Relaxed surfaces of ScYTe2S2 (P1)

Miller indices refer to the conventional cell with roughly a = 4.1 Å, b = 5.7 Å, c = 7.6 Å, alpha = 68.0°, beta = 78.0°, gamma = 87.0°. A slab's termination, or an adsorbate's site, needn't be the most stable one. Unless it was free, the lattice is the bulk crystal's, which may come from another functional.

A (011) slab (6 S, 3 Sc, 6 Te and 3 Y atoms), relaxed in r2SCAN with the first 6 atoms held:
18
Lattice="4.1349 0 0 -1.1375 7.5515 0 0 0 28.3165" pbc="T T F"
S -0.29 5.342 12.712
Te 2.872 1.212 13.011
Sc 1.814 4.07 13.53
Y -0.288 7.158 14.909
Te -0.277 2.538 15.287
S 1.795 5.642 15.605
S 3.624 3.089 7.825
Te 1.242 6.69 7.82
Sc 1.552 1.995 8.728
Y -0.48 4.961 9.824
Te 3.46 0.202 10.168
S 1.572 3.511 10.717
S -0.045 7.504 17.713
Te 3.312 3.569 18.158
Sc 2.01 6.252 18.595
Y 1.15 1.716 19.715
Te 0.261 4.681 20.504
S 3.207 0.339 20.577

A (010) slab (6 S, 3 Sc, 6 Te and 3 Y atoms), relaxed in r2SCAN with the first 6 atoms held:
18
Lattice="4.1349 0 0 -1.4372 7.3473 0 0 0 28.6038" pbc="T T F"
S 0.058 3.605 12.852
Te 1.434 0.308 13.123
Y 2.11 5.183 13.393
Sc 0.377 2.022 15.468
Te 0.984 7.048 15.686
S 2.407 3.507 15.751
Te 1.529 1.377 7.173
S 0.066 4.952 7.958
Y 2.123 6.622 8.302
Te 2.117 1.77 9.849
Sc 0.075 4.046 10.262
S 2.158 5.517 10.727
S 0.329 1.755 18.022
Te 0.447 5.775 18.499
Y 2.407 3.336 18.69
Sc 0.334 0.366 20.13
S 2.395 1.599 20.815
Te 1.505 5.272 21.047

A (012) slab (10 S, 5 Sc, 10 Te and 5 Y atoms), relaxed in r2SCAN with the first 14 atoms held:
30
Lattice="4.1349 0 0 -0.8378 11.01 0 0 0 31.6185" pbc="T T F"
Y 0.85 5.807 12.238
Sc 2.952 2.431 12.433
Te 3.171 10.664 13.286
S 2.933 4.781 13.553
S 1.147 7.488 14.593
Te 0.861 1.878 14.698
Y 1.149 10.111 15.71
Sc 3.251 6.735 15.905
Te 0.174 3.958 16.758
S 3.232 9.084 17.025
S 2.284 0.782 18.065
Te 1.161 6.182 18.169
Y 2.287 3.405 19.182
Sc 0.254 0.029 19.376
Te 2.677 3.932 7.737
S -0.208 10.311 7.873
Y 0.627 1.849 8.933
Sc 1.867 9.623 9.157
Te 2.662 6.206 9.543
S 2.696 0.776 10.318
S 0.826 3.299 11.227
Te -0.36 8.551 11.208
Te 0.507 8.337 20.292
S 0.263 2.333 20.456
S 2.483 4.975 21.323
Te 1.69 10.644 21.95
Sc 0.404 3.939 22.544
Y 2.483 7.294 22.539
Te 2.503 2.021 23.689
S 0.419 6.219 23.815
